Relaxed structures from a DFT study of the reaction O-H* + TaCl5 → O-TaCl4* + HCl (first ligand exchange) on hydroxylated monoclinic HfO2(-111), with 2.3 terminal OH and 2.3 bridging OH per nm²

They can include metastable forms and reference structures, such as a clean host or a free molecule. Learned potentials proposed many of the starting structures, and made any amorphous part.

A slab (Cl5H12Hf36O78Ta), relaxed in r2SCAN+rVV10 with the first 45 atoms held:
132
Lattice="11.8704 0 0 -4.9449 11.0328 0 0 0 27.5" pbc="T T F"
H 5.751 0.775 6.004
H 0.148 4.439 6
H 6.411 8.122 6.001
O 6.536 0.742 6.556
O 0.933 4.409 6.553
O 7.196 8.091 6.554
H 7.313 2.317 6.789
H 1.708 5.995 6.787
H -3.897 9.674 6.787
O 7.827 3.063 7.194
O 2.221 6.74 7.193
O -3.384 10.418 7.194
O 10.59 0.437 7.717
O 4.985 4.115 7.717
O -0.62 7.793 7.717
O 4.18 0.523 7.891
O -1.425 4.201 7.891
O 4.84 7.878 7.891
O 1.743 1.992 8.309
Hf 9.5 2.307 8.263
O 8.008 5.67 8.308
Hf 3.895 5.984 8.263
O 2.403 9.348 8.307
Hf -1.71 9.662 8.263
Hf 6.26 0.164 8.485
O 8.253 0.694 8.528
Hf 3.756 2.563 8.468
Hf 0.655 3.841 8.484
O 2.648 4.372 8.528
Hf -1.849 6.241 8.467
Hf 6.92 7.519 8.484
O -2.957 8.05 8.527
Hf 4.416 9.918 8.467
Hf 0.508 0.409 8.787
Hf 6.774 4.087 8.787
Hf 1.168 7.764 8.787
O 5.817 2.115 9.188
O 0.213 5.793 9.187
O 6.478 9.47 9.187
O -0.555 2.245 9.378
O 5.71 5.923 9.378
O 0.105 9.6 9.378
O 8.502 3.201 9.728
O 2.897 6.879 9.728
O -2.708 10.556 9.728
O 3.695 2.765 10.431
O -1.906 6.437 10.433
O 4.36 10.109 10.436
O 6.608 0.14 10.789
O 1.008 3.827 10.784
O 7.274 7.519 10.807
O 0.208 0.291 10.94
O 6.465 3.98 10.939
O 0.861 7.657 10.94
Hf 5.493 1.98 11.292
Hf -0.108 5.651 11.294
Hf 6.143 9.336 11.296
Hf -0.269 2.275 11.539
O 4.224 0.412 11.61
O -1.379 4.085 11.617
Hf 5.991 5.961 11.582
O 4.886 7.769 11.627
Hf 0.385 9.631 11.579
O 9.626 1.669 11.659
Hf 8.509 3.478 11.742
O 4.025 5.365 11.685
O -1.598 9.035 11.675
Hf -2.683 10.864 11.744
Hf 2.905 7.176 11.754
Hf 8.353 0.12 11.983
Hf 2.758 3.803 11.978
Hf -2.839 7.459 11.976
O 1.773 1.796 12.341
O 8.039 5.457 12.334
O 2.423 9.148 12.356
O 7.227 1.947 12.489
O 1.637 5.64 12.493
O -3.967 9.321 12.55
O 4.55 3.005 12.838
O -1.056 6.675 12.841
O 5.217 10.354 12.849
O -0.284 2.518 13.566
O 6.003 6.222 13.627
O 0.34 9.867 13.612
O 8.797 3.484 13.897
O 3.216 7.201 13.95
O -2.383 10.899 13.931
O 8.023 0.003 14.06
O 2.411 3.667 14.056
O -3.203 7.309 14.062
Hf 1.473 1.696 14.492
Hf 7.749 5.319 14.452
Hf 2.102 9.039 14.499
O 0.005 5.047 14.733
Hf -3.611 9.288 14.688
O 5.576 1.38 14.772
Hf 7.58 1.908 14.826
Hf 4.494 3.23 14.799
Hf 1.99 5.597 14.811
Hf -1.116 6.864 14.806
O 6.284 8.73 14.813
Hf 5.154 10.581 14.808
O 0.264 0.084 14.979
Hf -1.259 3.452 15.028
O 6.517 3.763 15.004
O 0.892 7.434 14.995
Hf 4.967 7.175 15.125
Hf -0.62 10.848 15.149
O 9.668 1.558 15.41
O 4.078 5.219 15.362
O -1.648 8.858 15.373
O -2.332 5.284 15.494
O 3.916 9.073 15.498
O 3.239 1.734 15.569
O 0.422 2.702 16.093
O 6.898 6.379 16.145
O 1.119 10.035 16.084
H 0.937 3.449 16.499
H 1.613 10.756 16.547
O 7.313 1.326 16.746
O 1.722 5.007 16.729
H 8.077 1.324 17.328
H 2.488 5.028 17.31
O -1.341 10.804 17.295
Cl 7.788 9.066 17.364
H 3.031 0.516 17.517
H -1.785 9.986 17.572
Cl 4.74 7.276 17.733
Ta 7.162 6.629 17.985
Cl -2.433 6.388 18.271
Cl 6.696 4.455 18.519
Cl 6.795 7.499 20.119

A slab (Cl5H12Hf36O78Ta), relaxed in r2SCAN+rVV10 with the first 45 atoms held:
132
Lattice="11.8704 0 0 -4.9449 11.0328 0 0 0 27.5" pbc="T T F"
H 5.751 0.775 6.004
H 0.148 4.439 6
H 6.411 8.122 6.001
O 6.536 0.742 6.556
O 0.933 4.409 6.553
O 7.196 8.091 6.554
H 7.313 2.317 6.789
H 1.708 5.995 6.787
H -3.897 9.674 6.787
O 7.827 3.063 7.194
O 2.221 6.74 7.193
O -3.384 10.418 7.194
O 10.59 0.437 7.717
O 4.985 4.115 7.717
O -0.62 7.793 7.717
O 4.18 0.523 7.891
O -1.425 4.201 7.891
O 4.84 7.878 7.891
O 1.743 1.992 8.309
Hf 9.5 2.307 8.263
O 8.008 5.67 8.308
Hf 3.895 5.984 8.263
O 2.403 9.348 8.307
Hf -1.71 9.662 8.263
Hf 6.26 0.164 8.485
O 8.253 0.694 8.528
Hf 3.756 2.563 8.468
Hf 0.655 3.841 8.484
O 2.648 4.372 8.528
Hf -1.849 6.241 8.467
Hf 6.92 7.519 8.484
O -2.957 8.05 8.527
Hf 4.416 9.918 8.467
Hf 0.508 0.409 8.787
Hf 6.774 4.087 8.787
Hf 1.168 7.764 8.787
O 5.817 2.115 9.188
O 0.213 5.793 9.187
O 6.478 9.47 9.187
O -0.555 2.245 9.378
O 5.71 5.923 9.378
O 0.105 9.6 9.378
O 8.502 3.201 9.728
O 2.897 6.879 9.728
O -2.708 10.556 9.728
O 3.697 2.768 10.432
O -1.904 6.439 10.432
O 4.358 10.108 10.435
O 6.609 0.14 10.79
O 1.01 3.828 10.785
O 7.273 7.517 10.805
O 0.208 0.293 10.94
O 6.465 3.98 10.939
O 0.862 7.658 10.941
Hf 5.493 1.981 11.293
Hf -0.107 5.652 11.295
Hf 6.143 9.335 11.294
Hf -0.268 2.277 11.538
O 4.224 0.414 11.608
O -1.38 4.087 11.61
Hf 5.991 5.961 11.582
O 4.886 7.768 11.628
Hf 0.386 9.633 11.582
O 9.627 1.669 11.66
Hf 8.511 3.477 11.741
O 4.025 5.364 11.686
O -1.596 9.037 11.679
Hf -2.683 10.866 11.743
Hf 2.905 7.175 11.755
Hf 8.353 0.119 11.983
Hf 2.758 3.803 11.982
Hf -2.837 7.459 11.973
O 1.774 1.799 12.341
O 8.039 5.457 12.332
O 2.423 9.146 12.358
O 7.227 1.946 12.492
O 1.637 5.64 12.497
O -3.968 9.32 12.541
O 4.552 3.005 12.844
O -1.055 6.674 12.843
O 5.213 10.35 12.846
O -0.281 2.533 13.561
O 6.001 6.221 13.629
O 0.349 9.884 13.616
O 8.797 3.484 13.892
O -2.384 10.896 13.921
O 3.217 7.201 13.955
O 8.024 0 14.062
O 2.416 3.67 14.065
O -3.203 7.309 14.057
Hf 7.751 5.318 14.447
Hf 1.472 1.696 14.491
Hf 2.104 9.04 14.501
O 0.007 5.054 14.741
Hf -3.613 9.291 14.674
O 5.585 1.382 14.779
Hf 7.584 1.912 14.82
Hf 4.493 3.223 14.807
Hf 1.99 5.6 14.82
Hf -1.12 6.867 14.81
O 6.281 8.731 14.805
Hf 5.152 10.579 14.805
O 0.256 0.089 14.948
Hf -1.257 3.455 15.026
O 6.519 3.766 15.014
O 0.89 7.441 15.004
Hf 4.97 7.174 15.13
Hf -0.628 10.859 15.15
O 9.67 1.56 15.405
O 4.084 5.22 15.374
O -1.65 8.868 15.353
O 3.24 1.707 15.548
O -2.334 5.279 15.488
O 3.916 9.069 15.507
O 0.419 2.702 16.089
O 6.94 6.418 16.136
O 1.134 10.04 16.102
H 0.936 3.437 16.509
H 1.646 10.791 16.51
O 7.326 1.304 16.739
O 1.725 5.017 16.737
H 8.101 1.291 17.307
H 2.491 5.022 17.317
Cl -4.087 9.182 17.34
O -1.076 10.702 17.385
H -1.978 10.44 17.634
H -0.504 9.973 17.665
Cl 4.821 7.285 17.753
Ta 7.267 6.712 17.956
Cl -2.295 6.608 18.154
Cl 6.954 4.521 18.523
Cl 6.915 7.55 20.105

A slab (Cl5H12Hf36O78Ta), relaxed in r2SCAN+rVV10 with the first 45 atoms held:
132
Lattice="11.8704 0 0 -4.9449 11.0328 0 0 0 27.5" pbc="T T F"
H 5.751 0.775 6.004
H 0.148 4.439 6
H 6.411 8.122 6.001
O 6.536 0.742 6.556
O 0.933 4.409 6.553
O 7.196 8.091 6.554
H 7.313 2.317 6.789
H 1.708 5.995 6.787
H -3.897 9.674 6.787
O 7.827 3.063 7.194
O 2.221 6.74 7.193
O -3.384 10.418 7.194
O 10.59 0.437 7.717
O 4.985 4.115 7.717
O -0.62 7.793 7.717
O 4.18 0.523 7.891
O -1.425 4.201 7.891
O 4.84 7.878 7.891
O 1.743 1.992 8.309
Hf 9.5 2.307 8.263
O 8.008 5.67 8.308
Hf 3.895 5.984 8.263
O 2.403 9.348 8.307
Hf -1.71 9.662 8.263
Hf 6.26 0.164 8.485
O 8.253 0.694 8.528
Hf 3.756 2.563 8.468
Hf 0.655 3.841 8.484
O 2.648 4.372 8.528
Hf -1.849 6.241 8.467
Hf 6.92 7.519 8.484
O -2.957 8.05 8.527
Hf 4.416 9.918 8.467
Hf 0.508 0.409 8.787
Hf 6.774 4.087 8.787
Hf 1.168 7.764 8.787
O 5.817 2.115 9.188
O 0.213 5.793 9.187
O 6.478 9.47 9.187
O -0.555 2.245 9.378
O 5.71 5.923 9.378
O 0.105 9.6 9.378
O 8.502 3.201 9.728
O 2.897 6.879 9.728
O -2.708 10.556 9.728
O 3.696 2.765 10.429
O -1.907 6.439 10.432
O 4.361 10.116 10.438
O 6.611 0.14 10.792
O 1.008 3.825 10.782
O 7.274 7.522 10.805
O 0.208 0.29 10.941
O 6.465 3.981 10.939
O 0.861 7.658 10.94
Hf 5.496 1.979 11.29
Hf -0.108 5.65 11.292
Hf 6.142 9.338 11.295
Hf -0.269 2.275 11.541
O 4.225 0.411 11.606
O -1.379 4.085 11.613
Hf 5.993 5.962 11.581
O 4.885 7.77 11.62
Hf 0.386 9.633 11.578
O 9.628 1.671 11.669
Hf 8.509 3.48 11.744
O 4.027 5.362 11.689
O -1.598 9.035 11.679
Hf -2.683 10.863 11.744
Hf 2.906 7.174 11.752
Hf 8.352 0.123 11.995
Hf 2.756 3.8 11.975
Hf -2.841 7.459 11.975
O 1.774 1.793 12.339
O 8.039 5.46 12.332
O 2.425 9.148 12.353
O 7.228 1.952 12.489
O 1.636 5.638 12.49
O -3.969 9.32 12.558
O 4.546 2.992 12.835
O -1.057 6.674 12.835
O 5.216 10.348 12.856
O -0.27 2.532 13.566
O 6.009 6.239 13.622
O 0.349 9.878 13.614
O 8.8 3.503 13.905
O 3.217 7.199 13.941
O -2.376 10.901 13.93
O 8.005 0.002 14.074
O 2.412 3.665 14.053
O -3.202 7.308 14.065
Hf 1.472 1.696 14.493
Hf 7.751 5.325 14.457
Hf 2.112 9.036 14.486
O 0.006 5.046 14.727
Hf -3.604 9.28 14.693
O 5.581 1.385 14.809
Hf 7.598 1.923 14.842
Hf 4.491 3.233 14.792
Hf 1.99 5.596 14.807
Hf -1.109 6.866 14.797
Hf 5.163 10.58 14.815
O 6.3 8.722 14.854
O 0.283 0.071 15.005
Hf -1.256 3.453 15.035
O 6.507 3.768 14.967
O 0.897 7.433 14.989
Hf 4.965 7.173 15.122
Hf -0.62 10.854 15.141
O 9.7 1.537 15.333
O 4.075 5.219 15.355
O -1.629 8.861 15.364
O -2.327 5.304 15.503
O 3.915 9.071 15.484
O 3.235 1.735 15.571
O 0.424 2.703 16.096
O 1.124 10.023 16.095
O 6.838 6.312 16.165
H 0.939 3.45 16.501
H 1.638 10.656 16.624
O 1.722 5.005 16.725
O 7.481 1.626 16.805
H 2.487 5.03 17.307
O -1.343 10.811 17.295
H 6.816 1.994 17.391
Cl -3.968 8.86 17.394
H 2.988 0.497 17.493
H -1.751 9.977 17.581
Cl 4.659 7.335 17.712
Ta 7.011 6.514 18.021
Cl 9.183 5.908 18.425
Cl 6.19 4.418 18.534
Cl 6.703 7.462 20.131

A slab (Cl5H12Hf36O78Ta), relaxed in r2SCAN+rVV10 with the first 45 atoms held:
132
Lattice="11.8704 0 0 -4.9449 11.0328 0 0 0 27.5" pbc="T T F"
H 5.751 0.775 6.004
H 0.148 4.439 6
H 6.411 8.122 6.001
O 6.536 0.742 6.556
O 0.933 4.409 6.553
O 7.196 8.091 6.554
H 7.313 2.317 6.789
H 1.708 5.995 6.787
H -3.897 9.674 6.787
O 7.827 3.063 7.194
O 2.221 6.74 7.193
O -3.384 10.418 7.194
O 10.59 0.437 7.717
O 4.985 4.115 7.717
O -0.62 7.793 7.717
O 4.18 0.523 7.891
O -1.425 4.201 7.891
O 4.84 7.878 7.891
O 1.743 1.992 8.309
Hf 9.5 2.307 8.263
O 8.008 5.67 8.308
Hf 3.895 5.984 8.263
O 2.403 9.348 8.307
Hf -1.71 9.662 8.263
Hf 6.26 0.164 8.485
O 8.253 0.694 8.528
Hf 3.756 2.563 8.468
Hf 0.655 3.841 8.484
O 2.648 4.372 8.528
Hf -1.849 6.241 8.467
Hf 6.92 7.519 8.484
O -2.957 8.05 8.527
Hf 4.416 9.918 8.467
Hf 0.508 0.409 8.787
Hf 6.774 4.087 8.787
Hf 1.168 7.764 8.787
O 5.817 2.116 9.188
O 0.213 5.793 9.187
O 6.478 9.47 9.187
O -0.556 2.245 9.378
O 5.71 5.923 9.378
O 0.104 9.6 9.378
O 8.502 3.201 9.728
O 2.897 6.879 9.728
O -2.708 10.556 9.728
O 3.7 2.782 10.433
O -1.902 6.448 10.434
O 4.366 10.123 10.433
O 6.611 0.145 10.788
O 1.016 3.833 10.79
O 7.279 7.517 10.796
O 0.204 0.292 10.943
O 6.469 3.987 10.947
O 0.859 7.653 10.937
Hf 5.485 1.992 11.308
Hf -0.104 5.651 11.293
Hf 6.148 9.332 11.289
Hf -0.263 2.284 11.548
Hf 0.386 9.634 11.543
O 4.218 0.412 11.588
O -1.381 4.09 11.588
Hf 5.995 5.97 11.586
O 4.879 7.769 11.583
O 9.638 1.665 11.69
Hf 8.516 3.485 11.745
O 4.036 5.37 11.721
O -1.602 9.037 11.677
Hf -2.694 10.865 11.741
Hf 2.909 7.18 11.756
Hf 8.356 0.112 11.976
Hf 2.771 3.795 12.002
Hf -2.843 7.464 11.979
O 1.766 1.798 12.34
O 8.043 5.467 12.341
O 2.413 9.154 12.343
O 7.244 1.949 12.487
O 1.64 5.639 12.509
O -3.989 9.308 12.55
O -1.06 6.673 12.845
O 4.527 2.975 12.857
O 5.202 10.285 12.872
O -0.273 2.582 13.569
O 6.064 6.363 13.622
O 0.349 9.885 13.574
O 8.84 3.522 13.903
O 3.215 7.253 13.94
O -2.384 10.886 13.889
O 2.407 3.646 14.089
O -3.182 7.351 14.09
O 3.074 11.03 14.05
Hf 1.478 1.705 14.495
Hf 7.759 5.337 14.46
Hf 2.115 9.056 14.499
O 5.594 1.379 14.734
Hf -3.596 9.322 14.696
Hf 7.589 1.919 14.781
O 6.519 3.752 14.825
O -0.001 5.076 14.759
Hf 1.998 5.616 14.795
Hf -1.104 6.888 14.806
Hf 5.15 10.598 14.82
O 0.232 0.116 14.871
Hf 4.484 3.219 14.866
O 0.899 7.459 14.993
Hf -0.593 10.849 15.05
Hf -1.249 3.479 15.051
Hf 4.965 7.179 15.142
O 6.349 8.756 15.105
O 4.074 5.26 15.212
O 9.672 1.559 15.391
O -1.62 8.914 15.435
O -2.333 5.356 15.53
O 3.911 9.08 15.516
O 3.249 1.631 15.565
O 0.428 2.702 16.097
O 1.056 10.062 16.094
O 6.677 6.061 16.199
H 0.958 3.435 16.507
H 1.586 10.815 16.494
O 7.3 1.239 16.674
O 1.78 4.997 16.703
O -3.565 9.646 16.941
H 8.035 1.265 17.291
H 2.548 4.969 17.283
H -2.813 9.144 17.286
H 7.539 9.362 17.46
Cl 5.013 3.632 17.553
Cl 4.587 7.106 17.754
Cl 8.257 3.966 18.049
Ta 6.537 5.511 17.994
Cl 8.009 7.198 18.725
Cl 5.768 5.336 20.192

A slab (Cl4H11Hf36O78Ta), relaxed in r2SCAN+rVV10 with the first 45 atoms held:
130
Lattice="11.8704 0 0 -4.9449 11.0328 0 0 0 27.5" pbc="T T F"
H 5.751 0.775 6.004
H 0.148 4.439 6
H 6.411 8.122 6.001
O 6.536 0.742 6.556
O 0.933 4.409 6.553
O 7.196 8.091 6.554
H 7.313 2.317 6.789
H 1.708 5.995 6.787
H -3.897 9.674 6.787
O 7.827 3.063 7.194
O 2.221 6.74 7.193
O -3.384 10.418 7.194
O 10.59 0.437 7.717
O 4.985 4.115 7.717
O -0.62 7.793 7.717
O 4.18 0.523 7.891
O -1.425 4.201 7.891
O 4.84 7.878 7.891
O 1.743 1.992 8.309
Hf 9.5 2.307 8.263
O 8.008 5.67 8.308
Hf 3.895 5.984 8.263
O 2.403 9.348 8.307
Hf -1.71 9.662 8.263
Hf 6.26 0.164 8.485
O 8.253 0.694 8.528
Hf 3.756 2.563 8.468
Hf 0.655 3.841 8.484
O 2.648 4.372 8.528
Hf -1.849 6.241 8.467
Hf 6.92 7.519 8.484
O -2.957 8.05 8.527
Hf 4.416 9.918 8.467
Hf 0.508 0.409 8.787
Hf 6.774 4.087 8.787
Hf 1.168 7.764 8.787
O 5.817 2.115 9.188
O 0.213 5.793 9.187
O 6.478 9.47 9.187
O -0.555 2.245 9.378
O 5.71 5.923 9.378
O 0.105 9.6 9.378
O 8.502 3.201 9.728
O 2.897 6.879 9.728
O -2.708 10.556 9.728
O 3.707 2.772 10.437
O -1.895 6.472 10.429
O 4.361 10.135 10.43
O 6.616 0.166 10.805
O 1.019 3.809 10.797
O 7.284 7.526 10.783
O 6.468 3.974 10.947
O 0.857 7.662 10.942
O 0.207 0.302 10.951
Hf 5.495 1.984 11.291
Hf -0.107 5.651 11.289
Hf 6.154 9.333 11.279
O -1.384 4.086 11.534
Hf 5.995 5.972 11.534
O 4.222 0.413 11.589
Hf -0.28 2.284 11.596
O 4.873 7.765 11.556
Hf 0.389 9.647 11.584
O 9.62 1.672 11.696
Hf 8.525 3.511 11.73
O 4.033 5.346 11.71
Hf 2.899 7.168 11.748
O -1.573 9.038 11.715
Hf -2.689 10.853 11.761
Hf 8.359 0.112 11.995
Hf 2.749 3.796 11.991
Hf -2.837 7.477 11.983
O 8.043 5.501 12.31
O 2.41 9.15 12.338
O 1.774 1.776 12.382
O 1.625 5.63 12.486
O -3.976 9.325 12.526
O 7.242 1.962 12.559
O 5.171 10.277 12.835
O 4.533 2.922 12.862
O -1.07 6.617 12.855
O 6.042 6.337 13.547
O -0.276 2.626 13.612
O 0.375 9.984 13.64
O 8.896 3.579 13.82
O 3.228 7.2 13.898
O -2.321 10.83 13.995
O 2.411 3.697 14.075
O -3.125 7.402 14.088
O 3.047 11.002 14.093
Hf 7.772 5.39 14.435
Hf 1.448 1.717 14.495
Hf 2.154 9.032 14.474
Hf 7.713 2.024 14.731
O 6.528 3.809 14.741
Hf 4.523 3.273 14.797
Hf 1.999 5.608 14.829
Hf -1.063 6.832 14.827
O 6.314 8.729 14.847
Hf -3.631 9.335 14.769
Hf 5.15 10.513 14.783
O 0.235 0.107 14.852
O -0.016 5.05 14.905
O 0.905 7.445 14.858
Hf 5.007 7.136 15.043
O 5.752 1.463 15.137
O 9.723 1.435 15.16
Hf -1.372 3.456 15.195
Hf -0.521 10.965 15.187
O 4.112 5.231 15.312
O 3.286 1.747 15.461
O -2.362 5.39 15.532
O 3.936 8.965 15.558
O -1.66 8.817 15.733
O 0.407 2.652 16.143
O 6.656 6.256 16.054
O 1.149 9.936 16.086
O 8.609 3.048 16.427
H 0.943 3.299 16.632
O 1.951 5.353 16.794
H 7.14 6.565 16.839
H 8.186 3.786 16.88
O -3.806 9.354 16.886
H 1.006 9.405 16.883
H 1.216 5.661 17.335
Ta -2.304 8.804 17.723
Cl -1.092 10.974 17.718
Cl -0.171 7.556 17.884
Cl 8.643 6.705 18.28
Cl -2.646 9.474 19.912

A slab (Cl4H11Hf36O78Ta), relaxed in r2SCAN+rVV10 with the first 45 atoms held:
130
Lattice="11.8704 0 0 -4.9449 11.0328 0 0 0 27.5" pbc="T T F"
H 5.751 0.775 6.004
H 0.148 4.439 6
H 6.411 8.122 6.001
O 6.536 0.742 6.556
O 0.933 4.409 6.553
O 7.196 8.091 6.554
H 7.313 2.317 6.789
H 1.708 5.995 6.787
H -3.897 9.674 6.787
O 7.827 3.063 7.194
O 2.221 6.74 7.193
O -3.384 10.418 7.194
O 10.59 0.437 7.717
O 4.985 4.115 7.717
O -0.62 7.793 7.717
O 4.18 0.523 7.891
O -1.425 4.201 7.891
O 4.84 7.878 7.891
O 1.743 1.992 8.309
Hf 9.5 2.307 8.263
O 8.008 5.67 8.308
Hf 3.895 5.984 8.263
O 2.403 9.348 8.307
Hf -1.71 9.662 8.263
Hf 6.26 0.164 8.485
O 8.253 0.694 8.528
Hf 3.756 2.563 8.468
Hf 0.655 3.841 8.484
O 2.648 4.372 8.528
Hf -1.849 6.241 8.467
Hf 6.92 7.519 8.484
O -2.957 8.05 8.527
Hf 4.416 9.918 8.467
Hf 0.508 0.409 8.787
Hf 6.774 4.087 8.787
Hf 1.168 7.764 8.787
O 5.817 2.115 9.188
O 0.213 5.793 9.187
O 6.478 9.47 9.187
O -0.555 2.245 9.378
O 5.71 5.923 9.378
O 0.105 9.6 9.378
O 8.502 3.201 9.728
O 2.897 6.879 9.728
O -2.708 10.556 9.728
O 3.695 2.751 10.429
O -1.907 6.455 10.44
O 4.363 10.124 10.431
O 6.603 0.141 10.79
O 1.008 3.82 10.784
O 7.286 7.513 10.801
O 0.208 0.292 10.942
O 6.475 3.984 10.937
O 0.859 7.66 10.942
Hf 5.494 1.975 11.29
Hf -0.121 5.66 11.305
Hf 6.154 9.332 11.294
Hf -0.265 2.274 11.542
Hf 6.001 5.964 11.54
O 4.226 0.41 11.643
O -1.383 4.085 11.594
O 4.883 7.772 11.591
Hf 0.382 9.631 11.587
O 9.632 1.674 11.677
Hf 8.516 3.49 11.748
O 4.025 5.367 11.669
Hf 2.902 7.18 11.744
O -1.594 9.028 11.679
Hf -2.689 10.841 11.756
Hf 8.358 0.12 11.973
Hf 2.758 3.809 11.96
Hf -2.832 7.46 12.017
O 2.415 9.162 12.349
O 1.781 1.774 12.359
O 8.044 5.472 12.361
O 7.236 1.948 12.487
O 1.633 5.638 12.484
O -3.976 9.313 12.541
O 4.559 3.023 12.819
O 5.194 10.328 12.847
O -1.064 6.647 12.878
O -0.269 2.571 13.56
O 6.014 6.269 13.567
O 0.307 9.827 13.641
O 8.816 3.496 13.902
O 3.228 7.197 13.895
O 2.423 3.689 14.032
O -2.36 10.834 13.99
O -3.14 7.367 14.136
O 3.087 11.025 14.068
Hf 1.476 1.704 14.492
Hf 7.748 5.343 14.488
Hf 2.122 9.027 14.482
O 5.599 1.403 14.731
Hf 7.606 1.924 14.804
Hf 4.499 3.262 14.771
O 0.001 5.046 14.77
Hf 2.001 5.6 14.787
O 6.274 8.769 14.815
Hf -3.659 9.328 14.777
Hf 5.132 10.575 14.805
O 0.217 0.128 14.886
O 6.52 3.764 14.943
Hf -1.077 6.811 14.893
O 0.92 7.426 14.915
Hf -1.258 3.442 15.047
Hf 5.001 7.157 15.031
Hf -0.562 10.927 15.149
O 9.67 1.557 15.406
O 4.068 5.26 15.376
O 3.27 1.763 15.488
O 3.926 9.007 15.55
O -2.357 5.273 15.554
O -1.672 8.83 15.7
O 6.646 6.311 16.041
O 1.183 10.054 16.04
O 0.435 2.693 16.083
H 0.954 3.442 16.492
H 1.664 10.742 16.554
O 7.309 1.4 16.733
O 1.749 4.948 16.691
H 7.089 6.523 16.887
O -3.808 9.325 16.884
H 8.055 1.416 17.337
H 2.51 4.919 17.275
Cl -0.471 7.127 17.618
Ta -2.302 8.737 17.7
Cl -1.106 10.92 17.679
Cl 8.365 6.794 18.408
Cl -2.376 9.355 19.936

A slab (Cl4H11Hf36O78Ta), relaxed in r2SCAN+rVV10 with the first 45 atoms held:
130
Lattice="11.8704 0 0 -4.9449 11.0328 0 0 0 27.5" pbc="T T F"
H 5.751 0.775 6.004
H 0.148 4.439 6
H 6.411 8.122 6.001
O 6.536 0.742 6.556
O 0.933 4.409 6.553
O 7.196 8.091 6.554
H 7.313 2.317 6.789
H 1.708 5.995 6.787
H -3.897 9.674 6.787
O 7.827 3.063 7.194
O 2.221 6.74 7.193
O -3.384 10.418 7.194
O 10.59 0.437 7.717
O 4.985 4.115 7.717
O -0.62 7.793 7.717
O 4.18 0.523 7.891
O -1.425 4.201 7.891
O 4.84 7.878 7.891
O 1.743 1.992 8.309
Hf 9.5 2.307 8.263
O 8.008 5.67 8.308
Hf 3.895 5.984 8.263
O 2.403 9.348 8.307
Hf -1.71 9.662 8.263
Hf 6.26 0.164 8.485
O 8.253 0.694 8.528
Hf 3.756 2.563 8.468
Hf 0.655 3.841 8.484
O 2.648 4.372 8.528
Hf -1.849 6.241 8.467
Hf 6.92 7.519 8.484
O -2.957 8.05 8.527
Hf 4.416 9.918 8.467
Hf 0.508 0.409 8.787
Hf 6.774 4.087 8.787
Hf 1.168 7.764 8.787
O 5.817 2.115 9.188
O 0.213 5.793 9.187
O 6.478 9.47 9.187
O -0.555 2.245 9.378
O 5.71 5.923 9.378
O 0.105 9.6 9.378
O 8.502 3.201 9.728
O 2.897 6.879 9.728
O -2.708 10.556 9.728
O 3.695 2.757 10.43
O -1.906 6.453 10.439
O 4.364 10.126 10.431
O 6.603 0.143 10.79
O 1.01 3.818 10.785
O 7.286 7.513 10.8
O 0.209 0.292 10.942
O 6.474 3.984 10.937
O 0.859 7.661 10.942
Hf 5.493 1.977 11.291
Hf -0.118 5.657 11.302
Hf 6.152 9.332 11.293
Hf -0.264 2.274 11.542
Hf 6 5.965 11.54
O 4.225 0.409 11.64
O -1.381 4.084 11.592
O 4.881 7.772 11.585
Hf 0.383 9.632 11.587
O 9.634 1.674 11.678
Hf 8.516 3.49 11.747
O 4.026 5.368 11.678
Hf 2.9 7.18 11.745
O -1.593 9.026 11.679
Hf -2.688 10.838 11.753
Hf 8.358 0.121 11.973
Hf 2.757 3.811 11.97
Hf -2.834 7.458 12.013
O 2.414 9.165 12.346
O 1.785 1.772 12.358
O 8.047 5.469 12.357
O 7.237 1.949 12.488
O 1.632 5.638 12.483
O -3.977 9.313 12.541
O 4.552 3.017 12.823
O 5.194 10.326 12.847
O -1.064 6.64 12.876
O -0.264 2.572 13.563
O 6.033 6.295 13.561
O 0.307 9.827 13.641
O 8.826 3.498 13.901
O 3.226 7.212 13.897
O 2.407 3.683 14.049
O -2.357 10.828 13.987
O -3.137 7.369 14.13
O 3.091 11.027 14.068
Hf 1.487 1.696 14.483
Hf 7.749 5.346 14.486
Hf 2.125 9.03 14.482
O 5.608 1.397 14.733
Hf 7.611 1.925 14.806
Hf 4.502 3.259 14.775
O 0.003 5.048 14.793
Hf 2.017 5.608 14.804
O 6.276 8.771 14.817
Hf -3.661 9.327 14.772
Hf 5.134 10.575 14.806
O 0.219 0.13 14.882
O 6.529 3.761 14.934
Hf -1.074 6.812 14.88
O 0.915 7.429 14.905
Hf -1.256 3.445 15.042
Hf 5.001 7.155 15.031
Hf -0.555 10.928 15.151
O 4.097 5.244 15.294
O 9.678 1.561 15.41
O 3.273 1.751 15.487
O -2.357 5.278 15.555
O 3.93 9.012 15.55
O -1.685 8.818 15.713
O 6.646 6.31 16.039
O 1.184 10.051 16.043
O 0.451 2.691 16.093
H 1.002 3.386 16.514
H 1.666 10.736 16.56
O 7.315 1.398 16.733
O 1.896 5.155 16.745
H 7.078 6.506 16.892
O -3.823 9.347 16.888
H 8.059 1.414 17.34
H 1.189 5.469 17.317
Cl -0.426 7.179 17.657
Ta -2.323 8.755 17.7
Cl -1.098 10.916 17.685
Cl 8.403 6.779 18.382
Cl -2.441 9.385 19.931
